Relaxed structures from a DFT study of these cases:
- an O vacancy with 2 N in place of 2 O beside it near the interface of amorphous Al2O3 on amorphous InGaZnO4
- an O vacancy near the interface of amorphous Al2O3 on amorphous InGaZnO4

They can include metastable forms and reference structures, such as a clean host or a free molecule. Learned potentials proposed many of the starting structures, and made any amorphous part.

A periodic cell (Al52Ga20In20N2O155Zn20, charge +3, net moment 1 μB), relaxed in r2SCAN:
269
Lattice="11 0 0 0 11 0 0 0 25.6374" pbc="T T T"
In 2.514 3.685 0.14
O 0.316 9.927 0.09
Ga 8.38 3.701 0.183
O 7.468 9.412 0.158
Zn 3.543 0.484 0.604
O 5.623 7.064 0.578
Zn 6.932 0.233 0.833
In 9.377 9.122 0.848
Ga 5.636 5.141 0.985
In 3.551 7.5 0.995
O 9.112 5.269 1.068
O 5.676 3.112 1.166
O 3.719 5.241 1.164
O 1.413 7.827 1.177
In 10.98 6.269 1.297
O 2.973 2.124 1.516
Zn 10.964 2.865 1.546
O 0.343 0.903 1.552
O 9.045 2.648 1.598
O 3.318 9.866 1.632
Zn 1.39 9.759 1.796
O 8.596 10.632 2.151
O 9.568 7.676 2.49
O 5.789 0.506 2.654
O 6.397 5.437 2.654
Zn 8.29 5.992 2.733
Ga 10.146 0.424 2.804
Ga 5.398 2.396 2.802
Zn 3.226 4.861 2.964
O 1.315 5.633 2.953
O 3.997 7.624 3.028
Ga 2.447 1.984 3.271
O 0.845 2.926 3.36
Zn 8.588 2.937 3.419
O 0.208 9.937 3.428
In 4.278 9.777 3.495
O 3.89 3.123 3.759
O 6.751 2.821 3.999
O 9.559 4.581 4.014
In 7.379 10.794 3.964
In 5.518 6.632 4.128
Zn 2.261 7.198 4.125
Ga 10.135 8.472 4.082
O 2.898 0.428 4.185
O 9.3 1.188 4.219
Ga 0.413 4.574 4.153
O 6.093 9.158 4.426
O 3.585 5.671 4.729
O 7.704 6.605 4.684
O 0.398 7.462 4.902
Zn 1.504 10.185 4.955
O 2.959 8.888 5.057
O 8.892 9.467 5.115
Ga 6.451 2.582 5.802
In 8.647 4.993 5.84
O 7.135 0.781 5.871
In 3.288 3.981 5.921
O 0.989 4.752 5.917
In 7.388 8.177 6.013
In 9.502 0.475 6.237
Zn 3.461 0.88 6.164
O 2.122 2.267 6.184
O 5.48 7.029 6.288
O 4.735 2.345 6.403
O 0.439 10.595 6.493
Zn 0.47 2.839 6.613
Zn 0.748 6.6 6.613
O 9.676 2.639 6.69
In 3.933 8.348 6.842
N 7.128 3.997 6.863
O 4.401 10.468 7.117
Zn 5.775 5.372 7.399
N 9.081 6.298 7.484
O 1.865 7.914 7.568
O 4.066 4.488 7.805
In 6.505 10.984 7.758
O 10.278 6.68 7.919
O 7.106 8.975 7.86
Ga 0.853 9.494 7.911
O 8.583 0.511 8.12
In 8.224 2.672 8.333
Ga 4.534 2.791 8.469
O 6.215 1.964 8.685
O 4.275 8.473 8.942
O 10.315 9.315 8.871
O 3.494 1.336 9.007
Ga 3.944 10.428 9.03
Zn 8.169 5.773 9.175
O 2.073 10.08 9.212
O 6.173 6.107 9.263
O 10.97 1.584 9.473
O 9.069 4.103 9.555
Zn 2.425 7.816 9.573
In 6.368 8.315 9.728
Zn 1.739 0.942 9.792
O 5.707 10.496 9.793
In 9.605 0.045 9.967
In 10.988 3.606 10.046
O 1.842 4.31 10.221
Ga 10.154 8.04 10.235
O 4.615 3.548 10.331
O 8.42 7.283 10.389
Ga 4.955 5.354 10.469
O 0.772 7.217 10.547
Zn 6.186 1.321 10.566
O 8.149 1.448 10.576
O 3.51 6.574 10.694
Ga 3 3.18 11.254
O 9.866 9.508 11.42
O 2.113 1.611 11.59
In 1.754 5.86 11.867
O 3.453 9.371 11.886
Ga 4.385 7.623 12.034
O 6.004 8.602 11.954
In 8.895 2.569 12.09
O 10.725 3.566 12.1
O 5.631 6.018 12.102
Zn 7.769 6.32 12.109
O 5.272 1.298 12.239
Zn 5.032 10.403 12.421
O 8.097 4.493 12.493
O 3.024 4.348 12.639
O 10.165 1.01 12.929
Ga 1.008 1.304 13.05
Ga 9.864 9.028 13.186
O 8.389 7.79 13.31
Ga 2.286 9.127 13.305
O 3.228 7.227 13.41
Zn 4.544 4.991 13.522
O 0.59 8.258 13.476
O 0.551 5.597 13.595
Ga 5.925 2.026 13.76
Al 10.964 3.978 13.818
Ga 6.78 8.488 13.832
O 7.803 2.142 13.902
O 1.621 10.797 13.888
O 5.923 3.813 14.118
O 6.279 10.234 14.083
Al 7.759 4.09 14.18
O 1.031 2.662 14.286
Al 0.63 6.944 14.695
O 9.543 9.884 14.749
O 9.5 3.865 14.847
In 9.369 0.971 14.939
O 3.153 9.189 15.034
O 7.479 5.606 15.099
O 5.762 7.633 15.217
Al 3.671 7.485 15.324
O 5.319 1.437 15.42
O 4.191 5.706 15.393
Al 2.023 10.426 15.644
O 2.013 6.723 15.702
O 10.257 7.189 15.725
Al 6.197 10.925 15.71
O 3.102 3.402 15.844
Al 5.865 5.706 15.934
Al 1.427 2.533 16.076
Al 2.507 5.038 16.135
Al 8.676 6.474 16.114
Al 9.896 8.928 16.246
O 7.832 0.258 16.278
O 2.268 1.004 16.284
O 10.59 1.878 16.444
Al 4.619 2.769 16.449
O 0.727 4.256 16.397
O 8.216 8.215 16.392
O 0.574 9.62 16.361
Al 9.896 3.584 16.697
O 5.781 4.095 16.843
O 5.556 9.738 16.819
Al 6.557 8.228 16.96
O 8.112 2.748 17.209
O 8.933 5.104 17.229
O 3.97 7.665 17.282
O 6.66 6.412 17.424
Al 7.337 4.239 17.665
O 2.78 10.158 17.664
Al 7.915 1.119 17.812
O 4.306 1.912 17.938
O 2.62 5.209 17.894
Al 4.227 9.294 17.868
Al 2.659 1.03 18.14
O 1.56 2.513 18.114
Al 1.061 9.55 18.068
Al 2.792 6.867 18.362
O 10.178 9.03 18.427
Al 1.162 4.287 18.513
O 10.296 3.448 18.563
O 1.407 7.917 18.585
O 6.502 0.501 18.679
Al 10.921 1.759 18.708
O 6.819 8.506 18.736
O 0.888 0.146 18.843
O 9.358 0.762 18.752
O 0.116 5.693 18.89
Al 7.251 6.79 19.164
Al 9.484 4.983 19.308
Al 10.73 7.375 19.273
O 7.522 4.654 19.371
O 8.975 6.787 19.403
Al 5.109 1.447 19.461
O 4.604 9.294 19.638
Al 9.507 10.227 19.61
Al 6.427 9.936 19.812
O 3.392 0.792 19.883
O 3.533 6.716 19.951
O 1.866 4.234 20.305
O 5.987 2.745 20.419
O 6.013 6.349 20.355
O 0.456 1.85 20.501
O 8.043 10.146 20.531
Al 0.994 0.129 20.717
Al 6.176 4.579 20.742
Al 4.902 7.715 20.742
O 2.091 9.694 20.832
O 5.615 0.279 20.919
Al 3.001 5.412 21.005
O 0.165 7.38 20.998
O 10.488 10.237 21.035
Al 3.78 10.363 20.966
O 9.779 4.652 21.082
Al 1.346 2.981 21.449
O 6.259 8.719 21.467
O 4.428 4.497 21.569
Al 6.575 1.604 21.717
Al 1.715 8.103 21.746
Al 0.193 5.699 21.843
O 3.676 8.257 21.98
O 1.962 6.26 22.146
Al 7.668 9.492 22.125
O 8.249 2.125 22.205
Al 8.786 3.867 22.332
O 7.196 4.705 22.279
O 2.765 2.347 22.38
O 1.01 0.359 22.541
O 0.653 3.983 22.688
Al 4.217 3.243 22.793
Al 10.649 10.116 22.823
O 3.911 10.856 22.777
O 9.12 8.942 22.979
O 5.651 2.234 23.104
O 7.117 10.973 23.113
Al 2.504 0.795 23.234
O 0.809 8.769 23.243
O 10.242 5.933 23.342
O 5.093 6.371 23.546
Al 4.159 7.812 23.589
Al 6.623 5.637 23.681
Al 8.412 1.221 23.767
Al 9.379 7.36 23.794
Al 5.391 10.73 23.762
O 9.944 0.405 24.109
O 9.252 3.665 24.105
O 7.661 7.019 24.191
O 5.354 9.019 24.216
Al 10.957 4.266 24.262
O 4.123 3.404 24.555
O 2.827 7.957 24.721
O 2.15 0.676 24.909
Al 5.735 2.536 25.027
Al 1.067 8.387 24.985
O 6.696 4.485 25.091
Al 6.543 8.086 25.142
O 7.517 1.873 25.168
O 5.244 0.698 25.27
Al 0.398 0.777 25.32
O 0.471 2.681 25.268
O 10.303 7.658 25.28
O 0.983 5.118 25.476

A periodic cell (Al52Ga20In20N2O155Zn20, charge -4), relaxed in r2SCAN:
269
Lattice="11 0 0 0 11 0 0 0 25.6374" pbc="T T T"
O 7.593 9.501 0.198
O 0.322 9.946 0.185
Ga 8.287 3.796 0.307
In 2.54 3.954 0.485
Zn 3.587 0.602 0.741
O 5.721 7.176 0.676
Zn 7.035 0.29 0.782
O 8.926 5.401 1.029
Ga 5.643 5.255 1.101
In 3.543 7.527 1.093
O 1.385 7.75 1.097
In 9.445 9.129 1.05
O 5.836 3.227 1.161
O 3.802 5.419 1.188
In 10.942 6.173 1.157
O 9.114 2.707 1.544
O 3.346 9.833 1.54
O 0.383 0.984 1.723
O 3.08 2.261 1.668
Zn 0.02 2.918 1.699
Zn 1.474 9.663 1.861
O 0.948 4.541 2.144
O 5.78 0.38 2.319
O 8.776 10.672 2.386
O 9.755 7.579 2.478
Ga 5.791 2.203 2.645
O 6.323 5.448 2.856
Zn 8.47 5.867 2.921
Ga 10.365 0.297 3.103
O 4.153 7.718 3.083
Ga 2.845 2.115 3.49
Zn 8.879 2.88 3.471
O 0.433 9.762 3.521
In 4.226 9.915 3.475
O 1.166 6.8 3.742
O 7.202 2.115 3.824
O 4.594 2.746 3.958
Ga 1.317 4.941 3.981
In 6.015 7.314 4.014
Ga 10.79 7.994 3.99
O 2.846 0.392 4.058
O 9.46 4.564 4.117
In 7.308 10.974 4.125
O 1.516 3.047 4.286
Zn 5.067 4.726 4.316
O 6.041 9.352 4.252
O 10.075 1.468 4.481
O 7.936 6.905 4.65
Zn 2.949 7.155 4.564
O 3.171 5.182 4.653
Zn 1.66 10.27 5.132
O 3.082 8.96 5.264
O 8.698 10.078 5.401
Zn 0.01 2.999 5.617
Ga 5.627 2.469 5.68
O 6.151 0.745 5.797
In 8.274 4.974 5.811
O 10.548 8.126 5.764
N 6.282 4.232 5.884
O 0.715 4.947 5.877
O 5.01 6.88 5.882
In 8.441 8.197 6.374
In 9.727 0.506 6.481
In 2.607 4.183 6.508
O 3.956 2.486 6.629
Zn 10.968 6.495 6.839
O 0.739 10.715 6.78
In 4.421 8.59 6.884
O 9.553 2.646 6.994
O 1.301 2.549 7.167
Zn 5.573 5.527 7.223
N 9.029 6.275 7.301
Zn 2.592 1.055 7.39
O 6.561 8.926 7.423
O 1.527 7.534 7.647
O 3.954 10.598 7.587
In 6.114 0.022 7.745
Ga 0.762 9.2 7.898
O 8.244 0.377 8.04
O 3.922 4.78 8.079
O 6.042 2.105 8.408
In 8.076 2.449 8.549
Ga 4.38 2.971 8.48
O 10.118 8.998 8.738
In 0.084 3.052 8.809
Zn 8.447 5.642 9.016
O 4.211 8.27 9
O 6.298 6.05 9.08
O 3.174 1.758 9.264
Zn 2.427 7.171 9.297
O 1.815 9.943 9.327
Ga 3.674 10.022 9.465
O 9.209 3.874 9.584
In 6.769 8.342 9.605
O 10.394 1.241 9.805
O 1.59 3.974 9.899
In 8.79 10.594 9.991
O 5.287 10.759 10.012
Zn 1.01 0.363 10.25
Ga 5.01 5.343 10.248
Ga 10.225 7.903 10.267
O 4.779 3.495 10.351
O 0.75 6.946 10.506
O 8.658 6.927 10.475
O 7.779 1.522 10.601
Zn 5.81 1.672 10.593
O 3.446 6.323 10.69
Ga 2.828 2.843 10.841
O 10.061 9.419 11.412
O 1.939 1.352 11.585
In 9.204 2.705 11.575
In 1.328 5.262 11.592
O 3.355 9.326 11.7
Ga 4.304 7.512 11.903
O 5.629 5.941 11.978
O 10.907 3.697 12.137
Zn 7.734 6.2 12.054
O 5.859 8.559 12.105
Zn 5.085 10.384 12.085
O 2.908 4.023 12.326
O 5.086 1.275 12.383
O 8.16 4.378 12.442
O 10.106 1.158 12.924
Ga 0.956 1.274 13.096
Ga 9.859 8.901 13.145
Zn 4.438 4.737 13.159
O 8.344 7.736 13.305
Ga 2.329 9.079 13.253
O 3.316 7.334 13.444
O 0.612 8.215 13.495
O 0.74 5.48 13.731
Ga 5.903 1.981 13.8
Ga 6.714 8.483 13.782
Al 10.988 3.921 13.872
O 1.565 10.727 13.896
O 7.736 2.127 14
O 5.864 3.828 14.074
Al 7.787 3.963 14.094
O 6.436 10.243 14.141
O 1.024 2.587 14.372
Al 0.712 6.905 14.676
O 9.555 9.883 14.657
In 9.304 0.997 14.865
O 9.517 3.823 14.881
O 7.511 5.504 15.055
O 3.152 9.195 15.081
O 5.771 7.566 15.228
O 4.145 5.656 15.305
Al 3.706 7.469 15.266
O 5.344 1.402 15.507
O 10.264 7.166 15.64
Al 1.976 10.394 15.619
Al 6.271 10.905 15.735
Al 5.84 5.593 15.753
O 2.039 6.754 15.777
O 3.092 3.356 15.886
Al 8.687 6.434 16.039
Al 1.421 2.5 16.131
Al 2.546 5.032 16.104
Al 9.879 8.909 16.101
O 7.903 0.237 16.343
O 2.242 0.95 16.326
O 8.232 8.169 16.398
O 0.525 9.613 16.395
O 10.564 1.848 16.503
Al 4.607 2.718 16.479
O 0.74 4.238 16.45
Al 9.875 3.557 16.7
O 5.749 4.058 16.803
O 5.581 9.71 16.815
Al 6.528 8.144 16.919
O 8.956 5.114 17.221
O 8.085 2.788 17.261
O 4.021 7.647 17.303
O 6.665 6.318 17.368
Al 7.294 4.318 17.622
O 2.776 10.136 17.743
Al 7.925 1.147 17.841
O 2.648 5.2 17.885
Al 4.241 9.285 17.857
O 4.287 1.902 17.994
O 1.568 2.507 18.13
Al 1.034 9.553 18.101
Al 2.643 1.002 18.182
Al 2.793 6.869 18.332
Al 1.155 4.305 18.465
O 10.306 3.464 18.55
O 1.407 7.912 18.569
O 10.212 9.064 18.564
O 6.496 0.511 18.675
Al 10.914 1.771 18.697
O 6.767 8.454 18.712
O 9.347 0.803 18.818
O 0.123 5.73 18.845
O 0.881 0.164 18.861
Al 7.223 6.746 19.141
Al 9.482 5.011 19.22
O 7.483 4.704 19.344
Al 10.715 7.402 19.267
O 8.958 6.801 19.353
Al 5.117 1.464 19.517
O 4.589 9.315 19.645
Al 9.514 10.272 19.676
Al 6.408 9.927 19.797
O 3.338 0.826 19.944
O 3.485 6.751 19.964
O 1.858 4.257 20.293
O 5.964 6.355 20.34
O 0.459 1.881 20.494
O 6 2.766 20.463
O 8.019 10.139 20.517
Al 1.011 0.174 20.747
Al 6.163 4.592 20.781
Al 4.879 7.734 20.758
O 2.068 9.708 20.837
O 5.589 0.308 20.901
O 9.791 4.685 20.952
Al 2.953 5.45 21.018
O 0.126 7.442 20.992
Al 3.769 10.392 20.997
O 10.469 10.354 21.108
Al 1.322 3.022 21.443
O 6.245 8.735 21.459
O 4.38 4.545 21.598
Al 6.606 1.627 21.84
Al 0.083 5.761 21.821
Al 1.674 8.151 21.774
O 3.659 8.298 22.002
O 1.868 6.281 22.144
O 8.268 2.325 22.244
Al 7.604 9.602 22.154
O 7.191 4.851 22.29
Al 8.867 4.19 22.387
O 2.709 2.45 22.463
O 1.055 0.419 22.555
O 0.494 3.999 22.632
O 3.891 10.924 22.787
Al 4.152 3.365 22.909
Al 10.632 10.237 22.898
O 6.987 0.082 23.012
O 9.075 9.073 22.996
O 5.62 2.4 23.116
O 9.79 5.947 23.073
Al 2.506 0.873 23.327
O 0.778 8.833 23.257
O 5.028 6.431 23.526
Al 4.166 7.908 23.636
Al 6.577 5.755 23.706
Al 9.281 7.458 23.772
Al 5.366 10.816 23.792
Al 8.727 1.745 23.881
O 10.019 0.553 24.163
O 9.326 3.557 24.159
O 7.576 7.163 24.185
Al 0.105 3.96 24.323
O 5.386 9.101 24.255
O 4.048 3.465 24.664
O 2.839 8.047 24.735
O 2.188 0.613 24.989
Al 5.717 2.64 25.026
Al 1.06 8.406 25.008
O 6.676 4.585 25.057
O 5.206 0.827 25.229
O 7.515 1.962 25.166
O 0.977 5.198 25.174
O 10.278 7.692 25.204
Al 6.581 8.22 25.24
O 0.59 2.612 25.337
Al 0.475 0.779 25.52

A periodic cell (Al52Ga20In20N2O155Zn20, charge -3, net moment 1 μB), relaxed in r2SCAN:
269
Lattice="11 0 0 0 11 0 0 0 25.6374" pbc="T T T"
O 7.583 9.493 0.216
O 0.312 9.941 0.204
Ga 8.29 3.788 0.306
In 2.539 3.948 0.484
Zn 6.983 0.278 0.745
Zn 3.568 0.599 0.728
O 5.727 7.175 0.706
O 8.931 5.388 1.047
Ga 5.64 5.248 1.105
In 3.542 7.518 1.09
O 1.383 7.745 1.105
In 9.438 9.125 1.053
O 5.824 3.214 1.168
O 3.799 5.411 1.2
In 10.942 6.169 1.154
O 3.344 9.836 1.544
O 9.106 2.698 1.551
O 0.38 0.983 1.731
O 3.07 2.254 1.671
Zn 0.012 2.915 1.688
Zn 1.474 9.656 1.862
O 0.935 4.532 2.16
O 5.791 0.361 2.333
O 8.793 10.643 2.42
O 9.76 7.574 2.482
Ga 5.801 2.189 2.647
O 6.32 5.435 2.866
Zn 8.477 5.857 2.926
Ga 10.377 0.289 3.114
O 4.152 7.719 3.081
Ga 2.852 2.105 3.491
Zn 8.875 2.869 3.47
O 0.448 9.756 3.532
In 4.228 9.912 3.47
O 7.207 2.097 3.834
O 1.172 6.796 3.753
O 4.604 2.729 3.963
Ga 1.327 4.939 3.981
In 6.015 7.311 3.995
Ga 10.797 7.991 3.987
O 2.854 0.386 4.07
O 9.45 4.545 4.138
In 7.313 10.956 4.126
O 1.553 3.049 4.323
Zn 5.074 4.713 4.322
O 6.029 9.345 4.287
O 10.092 1.464 4.491
O 3.182 5.179 4.646
O 7.932 6.902 4.643
Zn 2.957 7.148 4.569
Zn 1.669 10.261 5.14
O 3.088 8.953 5.266
O 8.709 10.075 5.406
Zn 10.999 3.004 5.614
Ga 5.64 2.448 5.679
O 6.193 0.737 5.824
In 8.254 4.984 5.811
O 10.538 8.11 5.759
N 6.279 4.216 5.896
O 0.719 4.939 5.879
O 5.027 6.87 5.87
In 8.443 8.191 6.371
In 9.734 0.501 6.483
In 2.608 4.131 6.467
O 3.968 2.45 6.63
Zn 10.968 6.486 6.834
O 0.733 10.697 6.779
In 4.458 8.596 6.856
O 9.554 2.631 6.997
O 1.295 2.526 7.168
Zn 5.55 5.514 7.229
N 9.028 6.265 7.302
Zn 2.606 1.037 7.399
O 6.589 8.916 7.418
O 1.515 7.522 7.647
O 3.971 10.584 7.588
In 6.127 0.012 7.771
Ga 0.771 9.192 7.915
O 8.262 0.359 8.05
O 3.889 4.758 8.038
O 6.054 2.108 8.43
Ga 4.375 2.968 8.477
In 8.092 2.431 8.556
O 10.12 8.997 8.749
In 0.099 3.054 8.816
Zn 8.446 5.637 9.021
O 4.232 8.239 8.962
O 6.305 5.998 9.08
O 3.161 1.76 9.267
Zn 2.448 7.121 9.267
O 1.841 9.941 9.313
Ga 3.7 9.972 9.472
O 9.218 3.863 9.577
In 6.781 8.328 9.602
O 10.461 1.21 9.748
O 1.592 3.985 9.903
In 8.89 10.617 9.985
O 5.322 10.732 9.986
Zn 1.133 0.431 10.202
O 4.771 3.491 10.343
Ga 5.039 5.332 10.295
Ga 10.227 7.892 10.278
O 0.756 6.939 10.491
O 8.653 6.922 10.473
O 7.816 1.504 10.594
Zn 5.83 1.651 10.579
O 3.473 6.326 10.675
Ga 2.851 2.877 10.854
O 10.029 9.402 11.418
O 1.968 1.39 11.6
In 9.178 2.717 11.617
In 1.314 5.27 11.603
O 3.373 9.333 11.674
Ga 4.315 7.513 11.9
O 5.634 5.946 12.004
O 10.895 3.701 12.14
Zn 7.735 6.221 12.075
O 5.874 8.557 12.099
Zn 5.107 10.38 12.101
O 2.914 4.064 12.329
O 5.101 1.271 12.355
O 8.146 4.394 12.442
O 10.103 1.148 12.905
Ga 0.949 1.284 13.086
Zn 4.41 4.777 13.234
Ga 9.857 8.911 13.164
Ga 2.333 9.088 13.235
O 8.344 7.742 13.317
O 3.315 7.346 13.431
O 0.612 8.224 13.481
O 0.722 5.495 13.725
Ga 5.904 1.981 13.783
Ga 6.713 8.487 13.791
Al 10.978 3.933 13.879
O 1.567 10.734 13.874
O 7.744 2.131 13.96
O 5.861 3.817 14.061
Al 7.766 3.975 14.095
O 6.417 10.249 14.13
O 1.012 2.594 14.364
Al 0.706 6.922 14.672
O 9.553 9.891 14.674
In 9.3 1.003 14.86
O 9.5 3.834 14.877
O 7.496 5.52 15.053
O 3.155 9.209 15.062
O 5.763 7.581 15.233
O 4.146 5.664 15.284
Al 3.702 7.485 15.261
O 5.338 1.412 15.489
O 10.264 7.181 15.642
Al 1.977 10.406 15.601
Al 6.258 10.913 15.728
Al 5.836 5.628 15.778
O 2.039 6.762 15.763
O 3.087 3.369 15.871
Al 8.687 6.444 16.03
Al 1.414 2.508 16.124
Al 2.533 5.04 16.099
Al 9.879 8.921 16.131
O 7.889 0.252 16.332
O 2.239 0.96 16.313
O 0.731 4.247 16.436
O 8.226 8.175 16.396
O 0.537 9.619 16.381
O 10.555 1.857 16.492
Al 4.605 2.732 16.463
Al 9.864 3.564 16.698
O 5.743 4.075 16.798
O 5.577 9.72 16.816
Al 6.53 8.161 16.928
O 8.946 5.125 17.217
O 8.077 2.797 17.257
O 4.009 7.656 17.296
O 6.649 6.335 17.376
Al 7.286 4.325 17.624
O 2.78 10.151 17.737
Al 7.918 1.155 17.835
O 2.639 5.209 17.877
Al 4.238 9.292 17.858
O 4.288 1.916 17.98
O 1.561 2.514 18.12
Al 1.041 9.564 18.086
Al 2.645 1.015 18.169
Al 2.785 6.876 18.331
O 10.301 3.472 18.545
Al 1.149 4.311 18.464
O 10.199 9.07 18.525
O 1.403 7.926 18.568
O 6.492 0.521 18.676
Al 10.909 1.776 18.693
O 6.763 8.466 18.718
O 9.342 0.807 18.808
O 0.119 5.737 18.841
O 0.876 0.167 18.857
Al 7.218 6.755 19.147
Al 9.476 5.021 19.217
O 7.476 4.716 19.345
Al 10.712 7.411 19.259
O 8.954 6.812 19.353
Al 5.115 1.482 19.508
O 4.583 9.324 19.648
Al 9.508 10.271 19.661
Al 6.403 9.94 19.798
O 3.338 0.846 19.932
O 3.48 6.754 19.96
O 1.854 4.259 20.29
O 5.962 6.367 20.352
O 0.453 1.882 20.488
O 5.994 2.778 20.466
O 8.016 10.145 20.515
Al 1.002 0.173 20.74
Al 6.158 4.603 20.787
Al 4.87 7.745 20.757
O 2.077 9.719 20.846
O 5.583 0.322 20.9
O 9.783 4.694 20.95
Al 2.946 5.455 21.018
O 0.125 7.452 20.987
Al 3.77 10.42 20.984
O 10.467 10.34 21.094
Al 1.315 3.023 21.439
O 6.232 8.749 21.468
O 4.374 4.556 21.61
Al 6.6 1.637 21.839
Al 0.075 5.768 21.814
Al 1.675 8.153 21.773
O 3.648 8.271 22.013
O 1.855 6.277 22.144
O 8.265 2.328 22.248
Al 7.601 9.607 22.151
O 7.189 4.852 22.299
Al 8.867 4.191 22.387
O 2.7 2.451 22.466
O 1.037 0.422 22.552
O 0.477 3.991 22.631
O 3.882 10.924 22.784
Al 4.144 3.367 22.911
Al 10.625 10.232 22.888
O 6.984 0.086 23.016
O 9.069 9.074 22.998
O 5.614 2.402 23.122
O 9.79 5.947 23.078
Al 2.491 0.869 23.32
O 0.773 8.834 23.262
O 5.026 6.424 23.578
Al 4.16 7.901 23.643
Al 6.579 5.75 23.718
Al 9.279 7.459 23.773
Al 5.358 10.81 23.783
Al 8.717 1.737 23.881
O 10.012 0.547 24.172
O 9.319 3.554 24.173
O 7.577 7.158 24.2
Al 0.1 3.955 24.322
O 5.379 9.099 24.266
O 4.042 3.458 24.67
O 2.834 8.049 24.747
O 2.173 0.601 24.984
Al 5.711 2.638 25.027
Al 1.055 8.406 25.011
O 6.677 4.583 25.077
O 5.201 0.816 25.232
O 7.506 1.957 25.17
O 0.975 5.187 25.183
O 10.271 7.69 25.212
Al 6.573 8.211 25.245
O 0.586 2.608 25.342
Al 0.462 0.773 25.519
